Relaxed structures: Imma Zn2SnO4(100) [spinel (110)] on F-43m BP(110)

1 cell of Zn2SnO4(100) on 4 of BP(110), with [010] along [1-10]; the film is strained by +4.5% and +2.7% in the plane and −3.1% along its normal. The learned potential PET-MAD placed the film on the substrate, for up to three pairs of terminations. DFT then relaxed up to 6 Å on each side of the interface, with the rest of the substrate held and the rest of the film rigid, and the same atoms of each slab alone.

The interface (56 B, 64 O, 56 P, 16 Sn and 32 Zn atoms), relaxed in r2SCAN+rVV10:
224
Lattice="6.4021 0 0 0 9.0539 0 0 0 60.48" pbc="T T F"
P 0.001 1.087 7.467
P 3.201 1.087 7.467
P 0.001 5.614 7.467
P 3.201 5.614 7.467
B 1.602 2.029 7.938
B 4.803 2.029 7.938
B 1.602 6.556 7.938
B 4.803 6.556 7.938
B 0 0.004 9.185
B 3.201 0.004 9.185
P 1.601 3.427 9.208
P 4.802 3.427 9.208
B 0 4.531 9.185
B 3.201 4.531 9.185
P 1.601 7.954 9.208
P 4.802 7.954 9.208
P 0.001 1.128 10.806
P 3.202 1.128 10.806
B 1.602 2.262 10.819
B 4.803 2.262 10.819
P 0.001 5.655 10.806
P 3.202 5.655 10.806
B 1.602 6.789 10.819
B 4.803 6.789 10.819
B 0 0 12.412
B 3.201 0 12.412
P 1.601 3.395 12.412
P 4.802 3.395 12.412
B 0 4.527 12.412
B 3.201 4.527 12.412
P 1.601 7.922 12.412
P 4.802 7.922 12.412
P 0 1.132 14.012
P 3.201 1.132 14.012
B 1.601 2.264 14.012
B 4.802 2.264 14.012
P 0 5.659 14.012
P 3.201 5.659 14.012
B 1.601 6.79 14.012
B 4.802 6.79 14.012
B 0 0 15.613
B 3.201 0 15.613
P 1.601 3.395 15.613
P 4.802 3.395 15.613
B 0 4.527 15.613
B 3.201 4.527 15.613
P 1.601 7.922 15.613
P 4.802 7.922 15.613
P 0 1.132 17.214
P 3.201 1.132 17.214
B 1.601 2.264 17.214
B 4.802 2.264 17.214
P 0 5.659 17.214
P 3.201 5.659 17.214
B 1.601 6.79 17.214
B 4.802 6.79 17.214
B 0 0 18.814
B 3.201 0 18.814
P 1.601 3.395 18.814
P 4.802 3.395 18.814
B 0 4.527 18.814
B 3.201 4.527 18.814
P 1.601 7.922 18.814
P 4.802 7.922 18.814
P 0 1.132 20.415
P 3.201 1.132 20.415
B 1.601 2.264 20.415
B 4.802 2.264 20.415
P 0 5.659 20.415
P 3.201 5.659 20.415
B 1.601 6.79 20.415
B 4.802 6.79 20.415
B 0 0 22.015
B 3.201 0 22.015
P 1.601 3.395 22.015
P 4.802 3.395 22.015
B 0 4.527 22.015
B 3.201 4.527 22.015
P 1.601 7.922 22.015
P 4.802 7.922 22.015
P 0 1.13 23.615
P 3.201 1.126 23.613
B 1.601 2.265 23.612
B 4.801 2.266 23.612
P 0 5.664 23.628
P 3.202 5.665 23.626
B 1.599 6.791 23.619
B 4.803 6.792 23.62
P 1.6 3.421 25.194
P 4.802 3.422 25.193
B 0 4.54 25.243
B 3.201 4.543 25.24
P 1.594 7.893 25.242
P 4.808 7.894 25.243
B 0.001 9.034 25.209
B 3.201 9.022 25.206
P 3.201 1.193 26.748
P 6.401 1.199 26.774
B 1.606 2.291 26.758
B 4.795 2.292 26.759
P 3.201 5.648 26.889
P 6.401 5.602 26.925
B 1.591 6.746 26.864
B 4.81 6.746 26.864
B 3.2 8.899 28.051
B 6.401 8.88 28.055
P 1.632 3.287 28.41
P 4.768 3.288 28.41
B 3.2 4.51 28.52
P 1.605 7.957 28.48
P 4.796 7.958 28.48
B 6.401 4.392 28.618
O 6.401 5.129 29.891
O 3.2 5.198 29.857
Zn 3.199 2.425 30.067
Sn 1.599 5.237 31.276
Sn 4.8 5.237 31.276
O 1.736 3.152 31.418
O 4.663 3.153 31.418
O 1.553 7.217 31.487
O 4.846 7.218 31.488
Zn 6.4 2.342 31.697
Zn 3.199 8.12 31.697
O 6.401 5.109 32.631
O 3.199 5.2 32.679
Zn 6.401 7.54 32.668
O 3.199 0.686 32.842
O 6.4 0.732 32.843
Zn 3.199 3.116 32.899
Sn 1.602 0.698 34.246
Sn 4.796 0.698 34.245
Zn 3.199 6.564 34.226
O 1.5 7.704 34.247
O 4.898 7.704 34.248
O 1.682 2.764 34.258
O 4.717 2.764 34.258
Zn 6.4 3.921 34.257
O 3.199 0.722 35.61
O 6.399 0.699 35.609
Zn 3.201 2.977 35.681
Zn 6.399 7.5 35.68
O 3.199 5.229 35.755
O 6.4 5.246 35.755
Zn 6.4 2.059 37.132
O 1.695 3.168 37.13
O 4.704 3.168 37.132
Sn 1.598 5.238 37.131
Sn 4.8 5.239 37.133
O 1.501 7.309 37.129
O 4.897 7.309 37.133
Zn 3.199 8.416 37.131
O 3.198 5.226 38.509
O 6.4 5.249 38.509
Zn 3.198 2.973 38.58
Zn 0 7.503 38.581
O 3.199 0.719 38.655
O 6.4 0.702 38.655
Sn 1.599 0.712 40.032
Sn 4.799 0.711 40.03
O 1.696 2.782 40.032
O 4.702 2.782 40.029
Zn 6.4 3.889 40.03
Zn 3.199 6.587 40.031
O 1.503 7.695 40.032
O 4.896 7.695 40.029
O 3.199 0.722 41.409
O 6.399 0.699 41.408
Zn 3.201 2.977 41.48
Zn 6.399 7.5 41.479
O 3.199 5.229 41.554
O 6.4 5.246 41.554
Zn 6.4 2.059 42.93
O 1.695 3.168 42.928
O 4.704 3.168 42.931
Sn 1.598 5.238 42.93
Sn 4.8 5.239 42.932
O 1.501 7.309 42.928
O 4.897 7.309 42.931
Zn 3.199 8.416 42.929
O 3.198 5.226 44.307
O 6.4 5.249 44.308
Zn 3.198 2.973 44.378
Zn 0 7.503 44.379
O 3.199 0.719 44.453
O 6.4 0.702 44.453
Sn 1.599 0.712 45.831
Sn 4.799 0.711 45.829
O 1.696 2.782 45.831
O 4.702 2.782 45.827
Zn 6.4 3.889 45.829
Zn 3.199 6.587 45.83
O 1.503 7.695 45.83
O 4.896 7.695 45.827
O 3.199 0.722 47.207
O 6.399 0.699 47.207
Zn 3.201 2.977 47.278
Zn 6.399 7.5 47.277
O 3.199 5.229 47.353
O 6.4 5.246 47.352
O 1.694 3.17 48.722
O 4.702 3.169 48.724
Sn 1.594 5.223 48.718
Sn 4.804 5.223 48.719
O 1.512 7.298 48.725
O 4.884 7.298 48.726
Zn 3.199 8.475 48.732
Zn 6.401 2.004 48.769
O 6.4 5.227 50.098
O 3.198 5.253 50.108
Zn 6.4 7.661 50.074
O 3.2 0.637 50.283
O 6.399 0.652 50.311
Zn 3.2 3.002 50.322
Zn 6.4 3.589 51.193
Zn 3.199 6.819 51.283
O 1.641 2.781 51.55
O 4.755 2.781 51.553
O 1.501 7.583 51.651
O 4.898 7.582 51.651
Sn 1.65 0.776 51.772
Sn 4.748 0.775 51.772
Zn 6.4 7.643 52.814
O 6.4 0.49 53.019
O 3.198 0.555 52.992

The strained slab of Imma Zn2SnO4(100) [spinel (110)] alone (64 O, 16 Sn and 32 Zn atoms), relaxed in r2SCAN+rVV10:
112
Lattice="6.4021 0 0 0 9.0539 0 0 0 38.4" pbc="T T F"
O 3.199 5.005 7.667
O 6.399 5.081 7.691
Zn 3.199 3.087 7.849
Sn 1.55 5.281 8.913
Sn 4.847 5.281 8.914
O 1.7 3.054 9.03
O 4.697 3.054 9.03
O 1.558 7.284 9.133
O 4.84 7.284 9.134
Zn 6.4 2.304 9.424
Zn 3.199 8.094 9.523
O 6.4 5.135 10.398
O 3.198 5.17 10.38
Zn 6.4 7.524 10.355
O 3.198 0.693 10.587
O 6.399 0.716 10.574
Zn 3.198 3.121 10.602
Zn 3.198 6.512 11.916
Sn 1.601 0.686 11.964
Sn 4.794 0.686 11.964
O 1.683 2.757 11.951
O 4.714 2.757 11.951
Zn 6.399 3.932 11.956
O 1.503 7.689 11.953
O 4.892 7.689 11.954
O 3.198 0.71 13.329
O 6.398 0.687 13.328
Zn 3.2 2.965 13.399
Zn 6.398 7.489 13.399
O 3.198 5.217 13.474
O 6.399 5.235 13.473
Zn 6.399 2.048 14.85
O 1.694 3.156 14.848
Sn 1.597 5.226 14.849
O 1.5 7.297 14.848
Zn 3.198 8.404 14.849
O 4.703 3.157 14.851
Sn 4.799 5.227 14.851
O 4.896 7.297 14.851
O 3.197 5.214 16.227
O 6.399 5.237 16.228
Zn 3.197 2.962 16.298
Zn 6.401 7.492 16.299
O 3.198 0.708 16.373
O 6.399 0.69 16.373
Sn 4.798 0.7 17.749
O 4.701 2.77 17.747
Zn 6.399 3.877 17.748
Zn 3.198 6.575 17.749
O 1.502 7.684 17.75
O 4.895 7.683 17.747
Sn 1.598 0.7 17.751
O 1.695 2.77 17.75
O 3.198 0.71 19.127
O 6.398 0.687 19.126
Zn 3.2 2.965 19.198
Zn 6.398 7.489 19.197
O 3.198 5.217 19.272
O 6.399 5.235 19.272
Zn 6.399 2.048 20.648
O 1.694 3.156 20.646
O 4.703 3.157 20.649
Sn 1.597 5.226 20.648
Sn 4.799 5.227 20.65
O 1.5 7.297 20.646
O 4.896 7.297 20.65
Zn 3.198 8.404 20.648
O 3.197 5.214 22.026
O 6.399 5.237 22.026
Zn 3.197 2.962 22.096
Zn 6.401 7.492 22.097
O 3.198 0.708 22.171
O 6.399 0.69 22.172
Sn 1.598 0.7 23.549
Sn 4.798 0.7 23.547
O 1.695 2.77 23.549
O 4.701 2.77 23.546
Zn 6.399 3.877 23.547
Zn 3.198 6.575 23.548
O 1.502 7.684 23.549
O 4.895 7.683 23.546
O 3.198 0.71 24.926
O 6.398 0.687 24.925
Zn 3.2 2.965 24.997
Zn 6.398 7.489 24.996
O 3.198 5.217 25.071
O 6.399 5.235 25.071
O 1.693 3.158 26.441
O 4.7 3.157 26.442
Sn 1.593 5.211 26.436
Sn 4.803 5.212 26.438
O 1.51 7.287 26.443
O 4.883 7.287 26.444
Zn 6.4 1.993 26.487
Zn 3.198 8.463 26.451
O 3.197 5.241 27.826
O 6.399 5.216 27.817
Zn 6.399 7.649 27.792
O 3.199 0.625 28.002
O 6.398 0.64 28.029
Zn 3.199 2.99 28.04
Zn 6.399 3.577 28.912
Zn 3.198 6.807 29.001
O 1.64 2.77 29.268
O 4.754 2.77 29.272
O 1.5 7.571 29.37
O 4.897 7.57 29.369
Sn 1.648 0.764 29.491
Sn 4.747 0.763 29.491
Zn 6.398 7.631 30.532
O 3.197 0.543 30.71
O 6.399 0.478 30.737

The interface (56 B, 64 O, 56 P, 16 Sn and 32 Zn atoms), relaxed in r2SCAN+rVV10:
224
Lattice="6.4021 0 0 0 9.0539 0 0 0 60.48" pbc="T T F"
P 0.001 1.087 7.137
P 3.201 1.087 7.137
P 0.001 5.614 7.137
P 3.201 5.614 7.137
B 1.602 2.029 7.608
B 4.803 2.029 7.608
B 1.602 6.556 7.608
B 4.803 6.556 7.608
B 0 0.004 8.856
B 3.201 0.004 8.856
P 1.601 3.427 8.879
P 4.802 3.427 8.879
B 0 4.531 8.856
B 3.201 4.531 8.856
P 1.601 7.954 8.879
P 4.802 7.954 8.879
P 0.001 1.128 10.476
P 3.202 1.128 10.476
B 1.602 2.262 10.489
B 4.803 2.262 10.489
P 0.001 5.655 10.476
P 3.202 5.655 10.476
B 1.602 6.789 10.489
B 4.803 6.789 10.489
B 0 0 12.082
B 3.201 0 12.082
P 1.601 3.395 12.082
P 4.802 3.395 12.082
B 0 4.527 12.082
B 3.201 4.527 12.082
P 1.601 7.922 12.082
P 4.802 7.922 12.082
P 0 1.132 13.683
P 3.201 1.132 13.683
B 1.601 2.264 13.683
B 4.802 2.264 13.683
P 0 5.659 13.683
P 3.201 5.659 13.683
B 1.601 6.79 13.683
B 4.802 6.79 13.683
B 0 0 15.284
B 3.201 0 15.284
P 1.601 3.395 15.284
P 4.802 3.395 15.284
B 0 4.527 15.284
B 3.201 4.527 15.284
P 1.601 7.922 15.284
P 4.802 7.922 15.284
P 0 1.132 16.884
P 3.201 1.132 16.884
B 1.601 2.264 16.884
B 4.802 2.264 16.884
P 0 5.659 16.884
P 3.201 5.659 16.884
B 1.601 6.79 16.884
B 4.802 6.79 16.884
B 0 0 18.485
B 3.201 0 18.485
P 1.601 3.395 18.485
P 4.802 3.395 18.485
B 0 4.527 18.485
B 3.201 4.527 18.485
P 1.601 7.922 18.485
P 4.802 7.922 18.485
P 0 1.132 20.085
P 3.201 1.132 20.085
B 1.601 2.264 20.085
B 4.802 2.264 20.085
P 0 5.659 20.085
P 3.201 5.659 20.085
B 1.601 6.79 20.085
B 4.802 6.79 20.085
B 0 0 21.686
B 3.201 0 21.686
P 1.601 3.395 21.686
P 4.802 3.395 21.686
B 0 4.527 21.686
B 3.201 4.527 21.686
P 1.601 7.922 21.686
P 4.802 7.922 21.686
P 0.002 1.127 23.303
P 3.203 1.142 23.282
B 1.599 2.268 23.284
B 4.808 2.264 23.278
P 0.003 5.654 23.295
P 3.207 5.665 23.287
B 1.601 6.789 23.28
B 4.809 6.794 23.291
P 1.609 3.394 24.893
P 4.811 3.39 24.878
B 0.003 4.533 24.913
B 3.21 4.516 24.877
P 1.608 7.925 24.871
P 4.802 7.925 24.901
B 0.007 9.048 24.919
B 3.208 9.044 24.86
B 4.827 2.215 26.441
B 1.595 6.798 26.45
P 3.224 1.116 26.492
B 1.624 2.233 26.463
P 3.201 5.686 26.495
P 6.389 5.713 26.506
B 4.792 6.829 26.52
P 0.028 1.11 26.556
B 3.167 4.291 27.808
B 3.291 8.776 27.815
P 4.836 3.401 27.985
P 1.549 3.369 28.083
B 6.394 4.587 28.082
P 1.621 7.894 28.082
B 0.038 0.047 28.259
P 4.86 7.858 28.274
O 6.344 4.985 29.486
O 0.152 0.689 29.557
Zn 0.979 6.528 29.784
Sn 6.143 2.647 30.068
O 4.588 2.766 31.331
O 1.136 2.494 31.446
Zn 1.174 0.512 31.512
O 4.376 6.749 31.52
O 1.162 7.277 31.495
Zn 4.382 4.667 31.654
O 2.742 0.127 32.719
Zn 4.389 1.341 32.742
O 6.026 0.117 32.791
Sn 2.801 7.097 32.8
Sn 5.949 7.101 32.827
Zn 1.183 3.849 32.858
O 2.802 5.008 32.856
O 5.966 5.031 32.896
O 1.193 7.148 34.189
O 4.367 7.095 34.233
Zn 1.179 0.266 34.303
Zn 4.381 4.892 34.346
O 1.183 2.515 34.382
O 4.375 2.599 34.358
O 2.684 0.498 35.73
O 6.077 0.498 35.727
Sn 2.78 2.569 35.731
Sn 5.98 2.568 35.729
O 2.877 4.639 35.731
O 5.883 4.639 35.727
Zn 1.179 5.746 35.729
Zn 4.38 8.443 35.73
O 1.178 2.556 37.107
O 4.38 2.579 37.108
Zn 1.178 0.303 37.178
Zn 4.382 4.833 37.179
O 1.179 7.103 37.253
O 4.38 7.086 37.253
O 2.682 0.112 38.627
O 6.078 0.112 38.63
Zn 4.38 1.219 38.628
Zn 1.179 3.916 38.629
O 2.876 5.025 38.627
O 5.885 5.025 38.63
Sn 2.779 7.095 38.628
Sn 5.981 7.096 38.63
O 1.179 7.106 40.007
O 4.379 7.082 40.006
Zn 1.181 0.306 40.078
Zn 4.379 4.83 40.077
O 1.179 2.559 40.152
O 4.38 2.576 40.152
O 2.684 0.498 41.529
O 6.077 0.498 41.526
Sn 2.78 2.569 41.53
Sn 5.98 2.568 41.528
O 2.877 4.639 41.529
O 5.883 4.639 41.526
Zn 1.179 5.746 41.528
Zn 4.38 8.443 41.528
O 1.178 2.556 42.905
O 4.38 2.579 42.906
Zn 1.178 0.303 42.976
Zn 4.382 4.833 42.977
O 1.179 7.103 43.051
O 4.38 7.086 43.051
O 2.682 0.112 44.425
O 6.078 0.112 44.429
Zn 4.38 1.219 44.427
Zn 1.179 3.916 44.428
O 2.876 5.025 44.425
O 5.885 5.025 44.428
Sn 2.779 7.095 44.427
Sn 5.981 7.096 44.429
O 1.179 7.106 45.805
O 4.379 7.082 45.805
Zn 1.181 0.306 45.876
Zn 4.379 4.83 45.875
O 1.179 2.559 45.951
O 4.38 2.576 45.95
O 2.684 0.498 47.328
O 6.077 0.498 47.325
Sn 2.78 2.569 47.328
Sn 5.98 2.568 47.326
O 2.877 4.639 47.328
O 5.883 4.639 47.325
Zn 1.179 5.746 47.326
Zn 4.38 8.443 47.327
Zn 1.19 0.241 48.73
O 1.173 2.555 48.692
O 4.388 2.615 48.662
Zn 4.394 4.859 48.776
O 1.151 7.069 48.842
O 4.421 7.055 48.898
Zn 4.425 1.222 50.11
O 2.772 0.085 50.186
O 6.079 0.123 50.203
O 2.893 4.996 50.245
Sn 2.752 7.036 50.197
Zn 1.189 3.865 50.297
Sn 6.011 7.116 50.333
O 5.904 5.044 50.397
Zn 1.188 0.535 51.48
O 4.484 2.43 51.581
O 1.238 7.41 51.565
O 1.289 2.486 51.685
Zn 4.487 4.522 51.663
O 4.346 7.109 51.658
Zn 3.591 8.427 52.649
Sn 2.934 2.551 52.8
O 3.472 4.338 53.301
O 2.566 0.658 53.357

The strained slab of Imma Zn2SnO4(100) [spinel (110)] alone (64 O, 16 Sn and 32 Zn atoms), relaxed in r2SCAN+rVV10:
112
Lattice="6.4021 0 0 0 9.0539 0 0 0 38.4" pbc="T T F"
O 0.528 1.02 7.421
O 5.564 4.56 7.418
Sn 6.238 2.734 7.936
Zn 0.649 5.468 8.236
O 1.423 3.699 8.691
Zn 1.2 0.179 8.929
O 4.679 2.636 9.14
Zn 4.354 4.658 9.089
O 1.188 7.104 9.055
O 4.428 6.885 9.162
O 2.674 0.117 10.297
O 6.126 0.119 10.425
Zn 4.399 1.236 10.416
Sn 2.849 7.097 10.425
O 2.977 5.043 10.525
O 6.003 5.08 10.517
Sn 5.962 7.133 10.504
Zn 1.305 3.982 10.62
O 1.242 7.14 11.816
Zn 1.218 0.287 11.901
Zn 4.447 4.852 11.928
O 4.39 7.159 11.881
O 1.218 2.555 11.978
O 4.404 2.579 12.01
O 2.717 0.514 13.361
O 6.11 0.514 13.359
Sn 2.813 2.585 13.362
Sn 6.013 2.584 13.36
O 2.909 4.655 13.362
O 5.916 4.655 13.359
Zn 1.212 5.762 13.36
Zn 4.413 8.46 13.361
O 1.211 2.572 14.738
O 4.413 2.595 14.739
Zn 1.211 0.319 14.809
Zn 4.415 4.849 14.81
O 1.212 7.119 14.884
O 4.413 7.102 14.884
O 2.715 0.128 16.258
O 6.111 0.128 16.261
Zn 4.413 1.235 16.259
Zn 1.212 3.933 16.26
O 2.909 5.041 16.258
O 5.918 5.041 16.261
Sn 2.812 7.111 16.259
Sn 6.014 7.112 16.262
O 1.212 7.122 17.638
O 4.412 7.099 17.637
Zn 1.214 0.323 17.709
Zn 4.412 4.846 17.708
O 1.212 2.575 17.783
O 4.413 2.592 17.783
O 2.717 0.514 19.16
O 6.11 0.514 19.157
Sn 2.813 2.585 19.161
Sn 6.013 2.584 19.159
O 2.909 4.655 19.16
O 5.916 4.655 19.157
Zn 1.212 5.762 19.159
Zn 4.413 8.46 19.159
O 1.211 2.572 20.536
O 4.413 2.595 20.537
Zn 1.211 0.319 20.607
Zn 4.415 4.849 20.608
O 1.212 7.119 20.682
O 4.413 7.102 20.682
O 2.715 0.128 22.056
O 6.111 0.128 22.06
Zn 4.413 1.235 22.058
Zn 1.212 3.933 22.059
O 2.909 5.041 22.057
O 5.918 5.041 22.059
Sn 2.812 7.111 22.058
Sn 6.014 7.112 22.06
O 1.212 7.122 23.436
O 4.412 7.099 23.436
Zn 1.214 0.323 23.508
Zn 4.412 4.846 23.506
O 1.212 2.575 23.582
O 4.413 2.592 23.582
O 2.717 0.514 24.959
O 6.11 0.514 24.956
Sn 2.813 2.585 24.959
Sn 6.013 2.584 24.957
O 2.909 4.655 24.959
O 5.916 4.655 24.956
Zn 1.212 5.762 24.957
Zn 4.413 8.46 24.958
O 1.206 2.571 26.323
O 4.421 2.631 26.293
Zn 1.223 0.257 26.361
Zn 4.426 4.875 26.407
O 1.184 7.085 26.473
O 4.454 7.071 26.529
Zn 4.458 1.238 27.741
O 2.805 0.101 27.817
O 6.112 0.139 27.834
Sn 2.785 7.053 27.828
Zn 1.222 3.881 27.928
O 2.926 5.012 27.877
O 5.937 5.06 28.028
Sn 6.044 7.132 27.964
Zn 1.221 0.551 29.111
O 4.517 2.446 29.212
O 1.271 7.427 29.196
O 1.322 2.502 29.316
Zn 4.52 4.538 29.294
O 4.379 7.126 29.289
Zn 3.624 8.443 30.28
Sn 2.967 2.567 30.431
O 3.505 4.354 30.932
O 2.599 0.674 30.988
